Relaxed surfaces of Cd5TeS4 (Cm)

Miller indices refer to the conventional cell with roughly a = 36.9 Å, b = 4.3 Å, c = 7.0 Å, beta = 90.0°. A slab's termination, or an adsorbate's site, needn't be the most stable one. Unless it was free, the lattice is the bulk crystal's, which may come from another functional.

A (100) slab (10 Cd, 8 S and 2 Te atoms), relaxed in r2SCAN with the first 8 atoms held:
20
Lattice="4.2609 0 0 0 6.9309 0 0 0 30.3847" pbc="T T F"
S 0 2.637 11.871
Cd 0 0.063 11.976
Cd 0 3.561 14.219
S 0 6.092 14.386
Te 2.13 2.586 15.693
Cd 2.13 6.706 15.695
S 2.13 6.128 18.216
Cd 2.13 3.575 18.306
S 0 6.288 7.22
Cd 0 3.945 7.836
Cd 2.13 0.074 8.369
S 2.13 2.71 8.38
Cd 2.13 3.57 10.817
S 2.13 6.138 10.838
Cd 0 0.139 19.281
S 0 2.696 19.453
S 0 6.13 21.676
Cd 0 3.518 21.906
Cd 2.13 0.337 22.428
Te 2.13 2.796 23.555

A (010) slab (50 Cd, 40 S and 10 Te atoms), relaxed in r2SCAN:
100
Lattice="6.9309 0 0 0.0748 36.9278 0 0 0 22.9018" pbc="T T F"
Te 2.613 7.246 6.64
Te 2.682 36.727 6.652
S 2.6 14.434 7.124
S 6.113 17.182 7.136
S 2.614 21.978 7.126
S 6.134 24.648 7.161
S 2.657 29.606 7.181
S 6.143 32.153 7.245
S 6.045 2.572 7.251
S 6.054 9.978 7.251
Cd 3.791 16.533 7.495
Cd 3.787 24.083 7.502
Cd 0.138 0.376 7.698
Cd 3.667 2.105 7.708
Cd 0.137 7.776 7.698
Cd 3.672 9.547 7.712
Cd 0.322 15.094 7.761
Cd 0.318 22.543 7.782
Cd 0.325 30.03 7.812
Cd 3.79 31.701 7.753
Cd 3.445 6.078 9.043
Cd 3.505 35.624 9.097
Te 2.538 18.372 9.184
Te 2.558 25.922 9.196
S 2.54 3.697 9.293
Cd 6.885 3.746 9.309
S 6.003 6.165 9.321
S 2.541 11.084 9.348
Cd 6.883 11.116 9.33
Cd 3.448 13.474 9.305
Cd 6.621 18.428 9.288
Cd 3.477 21.025 9.307
Cd 6.644 25.893 9.308
Cd 3.507 28.569 9.323
Cd 6.95 33.308 9.342
S 6.068 35.72 9.345
S 6.036 13.547 9.369
S 6.048 20.952 9.361
S 6.074 28.42 9.375
S 2.608 33.246 9.353
Te 2.535 0.028 11.451
Cd 6.619 0.101 11.451
S 6.016 2.598 11.451
Cd 3.457 2.708 11.451
Te 2.541 7.322 11.451
Cd 6.627 7.438 11.451
S 6.014 9.931 11.451
Cd 3.452 9.989 11.451
S 2.559 14.598 11.451
Cd 6.908 14.743 11.451
Cd 3.444 16.996 11.451
S 6.008 17.159 11.451
S 2.569 22.126 11.451
Cd 6.916 22.148 11.451
Cd 3.46 24.524 11.451
S 6.029 24.585 11.451
Cd 6.957 29.629 11.451
S 2.612 29.711 11.451
Cd 3.515 32.126 11.451
S 6.096 32.074 11.451
S 6.036 13.547 13.533
S 6.048 20.952 13.541
S 6.074 28.42 13.526
S 2.608 33.246 13.549
S 2.54 3.697 13.609
Cd 6.885 3.746 13.593
S 6.003 6.165 13.58
S 2.541 11.084 13.554
Cd 6.883 11.116 13.572
Cd 3.448 13.474 13.597
Cd 6.621 18.428 13.614
Cd 3.477 21.025 13.595
Cd 6.644 25.893 13.594
Cd 3.507 28.569 13.579
Cd 6.95 33.308 13.56
S 6.068 35.72 13.556
Te 2.538 18.372 13.718
Te 2.558 25.922 13.706
Cd 3.505 35.624 13.805
Cd 3.445 6.078 13.858
Cd 0.322 15.094 15.14
Cd 0.318 22.543 15.119
Cd 0.325 30.03 15.09
Cd 3.79 31.701 15.149
Cd 0.138 0.376 15.204
Cd 3.667 2.105 15.194
Cd 0.137 7.776 15.204
Cd 3.672 9.547 15.189
Cd 3.791 16.533 15.406
Cd 3.787 24.083 15.4
S 6.045 2.572 15.651
S 6.054 9.978 15.65
S 6.134 24.648 15.741
S 2.657 29.606 15.721
S 6.143 32.153 15.657
S 2.6 14.434 15.778
S 6.113 17.182 15.766
S 2.614 21.978 15.776
Te 2.682 36.727 16.25
Te 2.613 7.246 16.262

A (100) slab (10 Cd, 8 S and 2 Te atoms), relaxed in r2SCAN with the first 8 atoms held:
20
Lattice="4.2609 0 0 0 6.9309 0 0 0 30.3235" pbc="T T F"
Cd 0 6.685 12.104
Te 0 2.565 12.169
S 0 6.107 14.628
Cd 0 3.555 14.784
Cd 2.13 0.058 15.799
S 2.13 2.633 15.86
Cd 2.13 3.552 18.227
S 2.13 6.127 18.236
S 0 6.303 7.218
Cd 0 3.95 7.776
S 2.13 2.703 8.287
Cd 2.13 0.074 8.377
Cd 2.13 3.557 10.708
S 2.13 6.091 10.822
Cd 0 0.125 19.303
S 0 2.69 19.384
S 0 6.12 21.692
Cd 0 3.503 21.839
Cd 2.13 0.323 22.43
Te 2.13 2.805 23.499

A (110) slab (30 Cd, 24 S and 6 Te atoms), relaxed in r2SCAN with the first 20 atoms held:
60
Lattice="6.9309 0 0 0.0374 18.5864 0 0 0 26.5064" pbc="T T F"
Cd 0.038 2.928 11.425
S 2.607 2.91 11.423
Cd 3.536 5.239 11.691
S 6.072 5.334 11.702
Cd 0.058 10.309 12.277
S 2.633 10.37 12.284
Cd 3.552 12.721 12.555
S 6.127 12.731 12.556
Te 2.586 17.593 13.117
Cd 6.706 17.596 13.117
S 6.09 1.513 13.406
Cd 3.537 1.603 13.417
Cd 6.685 6.394 13.969
Te 2.565 6.459 13.977
S 6.107 8.902 14.259
Cd 3.555 9.057 14.277
S 2.637 13.552 14.795
Cd 0.063 13.657 14.807
Cd 3.561 15.884 15.064
S 6.092 16.051 15.084
S 2.65 3.183 7.139
S 6.163 5.856 7.448
Cd 3.826 5.225 7.74
Cd 0.373 3.718 7.844
S 2.683 10.802 8.043
Te 2.726 17.868 8.316
S 6.161 13.31 8.395
Cd 0.347 11.136 8.712
Cd 3.806 12.819 8.865
Cd 3.421 1.856 9.179
S 6.054 1.969 9.243
Cd 0.261 18.288 9.383
Te 2.598 6.884 9.603
Cd 6.69 6.864 9.711
Cd 3.532 9.498 10.031
S 6.1 9.353 10.079
Cd 0.054 14.202 10.608
Cd 3.501 16.57 10.639
S 2.636 14.151 10.652
S 6.071 16.6 10.865
S 2.607 2.522 15.608
Cd 0.033 2.391 15.676
S 6.064 4.836 15.901
Cd 3.498 4.869 16.146
Cd 0.044 9.824 16.508
S 2.628 9.837 16.504
S 6.13 12.245 16.744
Cd 3.543 12.202 16.804
Cd 3.809 0.874 17.025
Cd 6.67 17.178 17.357
Te 2.602 17.045 17.504
S 6.155 1.046 17.63
Cd 0.193 6.267 17.689
Cd 3.737 8.076 17.918
S 6.132 8.413 18.401
Cd 0.424 13.633 18.489
Te 2.676 5.664 18.705
Cd 3.923 15.035 18.94
S 2.702 12.926 19.072
S 6.238 15.641 19.347

A (15 1 0) slab (50 Cd, 40 S and 10 Te atoms), relaxed in r2SCAN with the first 20 atoms held:
100
Lattice="6.9309 0 0 0.0374 36.9073 0 0 0 23.3507" pbc="T T F"
Cd 3.561 1.113 11.453
S 6.092 1.196 11.598
Cd 3.574 15.934 11.554
S 6.109 15.981 11.637
Cd 0.1 33.209 11.643
S 2.674 33.156 11.552
Te 2.586 3.695 11.664
Cd 6.706 3.696 11.666
S 6.128 8.646 11.717
Cd 0.075 11.081 11.672
S 2.645 11.072 11.656
Cd 6.723 18.483 11.708
Cd 0.095 25.866 11.71
Cd 3.59 30.77 11.681
S 6.164 30.775 11.689
Cd 3.575 8.692 11.795
Te 2.602 18.516 11.765
S 6.145 23.435 11.762
S 2.67 25.897 11.764
Cd 3.592 23.514 11.897
Te 2.7 11.609 6.944
Te 2.719 26.401 7.016
S 2.663 3.612 7.23
S 2.668 18.418 7.307
S 6.168 1.131 7.438
S 6.175 8.627 7.353
S 6.186 23.399 7.4
S 2.725 33.185 7.415
S 6.162 15.918 7.474
S 6.186 30.642 7.505
Cd 3.816 9.227 7.647
Cd 3.835 24.018 7.725
Cd 3.791 1.53 7.888
Cd 0.263 10.798 7.904
Cd 0.279 25.569 7.945
Cd 0.348 3.265 7.984
Cd 3.794 16.331 7.962
Cd 0.348 18.048 8.031
Cd 0.388 32.762 8.039
Cd 3.834 31.083 8.055
Cd 3.537 4.84 9.235
Cd 3.532 19.643 9.32
Te 2.611 7.479 9.432
S 2.677 36.797 9.424
S 6.083 4.907 9.489
Cd 6.691 7.421 9.509
Cd 0.048 14.737 9.547
S 2.631 14.743 9.54
S 6.087 19.692 9.538
Te 2.628 22.292 9.533
Cd 3.577 34.399 9.456
Cd 0.088 36.852 9.509
Cd 3.519 12.329 9.559
S 6.11 12.312 9.633
Cd 6.708 22.202 9.56
Cd 3.524 27.111 9.639
Cd 0.073 29.499 9.6
S 6.16 34.421 9.566
S 6.122 27.082 9.671
S 2.662 29.534 9.665
S 2.671 29.529 13.719
S 6.113 34.365 13.72
S 6.095 4.958 13.789
Cd 0.05 7.373 13.795
S 2.639 7.434 13.807
S 6.1 12.254 13.761
Cd 6.712 14.776 13.842
S 6.121 19.799 13.829
Cd 3.558 27.14 13.841
S 6.144 27.087 13.774
Cd 0.079 29.508 13.778
Cd 3.539 34.168 13.769
Te 2.64 36.841 13.82
Cd 6.731 36.879 13.795
Cd 3.531 12.099 13.866
Te 2.621 14.76 13.923
Cd 0.076 22.214 13.87
S 2.669 22.318 13.949
Cd 3.534 5.052 13.984
Cd 3.56 19.928 14.069
Cd 0.387 3.351 15.336
Cd 0.21 10.663 15.424
Cd 0.413 18.189 15.374
Cd 0.405 25.521 15.366
Cd 3.818 30.931 15.449
Cd 0.225 32.777 15.384
Cd 3.799 1.837 15.473
Cd 3.792 8.846 15.529
Cd 3.823 16.691 15.544
Cd 3.87 23.945 15.477
S 6.143 1.263 15.893
S 6.182 8.445 15.925
S 6.168 16.098 15.925
S 6.204 30.564 15.91
S 6.211 23.412 15.955
S 2.724 26.058 15.968
S 2.66 3.93 16.067
S 2.675 18.776 16.134
Te 2.749 33.284 16.327
Te 2.715 11.19 16.409

A (100) slab (20 Cd, 16 S and 4 Te atoms), relaxed in r2SCAN with the first 24 atoms held:
40
Lattice="4.2609 0 0 0 6.9309 0 0 0 48.8486" pbc="T T F"
Cd 0 3.561 14.219
S 0 6.092 14.386
Te 2.13 2.586 15.693
Cd 2.13 6.706 15.695
S 2.13 6.128 18.216
Cd 2.13 3.575 18.306
Cd 0 0.075 19.395
S 0 2.645 19.377
Cd 0 3.574 21.72
S 0 6.109 21.816
Cd 2.13 6.723 23.129
Te 2.13 2.602 23.195
S 2.13 6.145 25.654
Cd 2.13 3.592 25.81
Cd 0 0.095 26.824
S 0 2.67 26.886
Cd 0 3.59 29.253
S 0 6.164 29.262
S 2.13 2.674 30.335
Cd 2.13 0.1 30.44
Cd 2.13 3.599 32.682
S 2.13 6.129 32.85
Te 0 2.623 34.157
Cd 0 6.743 34.159
S 0 6.301 7.226
Cd 0 3.953 7.828
Cd 2.13 0.085 8.375
S 2.13 2.719 8.372
Cd 2.13 3.58 10.808
S 2.13 6.147 10.843
S 0 2.645 11.856
Cd 0 0.066 11.987
S 0 6.117 36.629
Cd 0 3.553 36.819
Cd 2.13 0.112 37.714
S 2.13 2.669 37.944
S 2.13 6.103 40.114
Cd 2.13 3.496 40.395
Cd 0 0.31 40.875
Te 0 2.756 42.033

A (100) slab (20 Cd, 16 S and 4 Te atoms), relaxed in r2SCAN with the first 24 atoms held:
40
Lattice="4.2609 0 0 0 6.9309 0 0 0 48.7874" pbc="T T F"
S 0 6.107 14.628
Cd 0 3.555 14.784
Cd 2.13 0.058 15.799
S 2.13 2.633 15.86
Cd 2.13 3.552 18.227
S 2.13 6.127 18.236
S 0 2.637 19.309
Cd 0 0.063 19.415
Cd 0 3.561 21.657
S 0 6.092 21.824
Te 2.13 2.586 23.131
Cd 2.13 6.706 23.133
Cd 2.13 3.575 25.745
S 2.13 6.128 25.654
Cd 0 0.075 26.833
S 0 2.645 26.815
Cd 0 3.574 29.159
S 0 6.109 29.254
Te 2.13 2.602 30.633
Cd 2.13 6.723 30.567
S 2.13 6.145 33.092
Cd 2.13 3.592 33.248
Cd 0 0.095 34.263
S 0 2.67 34.324
S 0 6.298 7.222
Cd 0 3.94 7.768
S 2.13 2.696 8.28
Cd 2.13 0.068 8.381
Cd 2.13 3.553 10.7
S 2.13 6.087 10.826
Cd 0 6.666 12.112
Te 0 2.559 12.156
S 0 6.107 36.642
Cd 0 3.519 36.734
Cd 2.13 0.081 37.734
S 2.13 2.651 37.871
S 2.13 6.079 40.128
Cd 2.13 3.467 40.327
Cd 0 0.283 40.876
Te 0 2.752 41.978
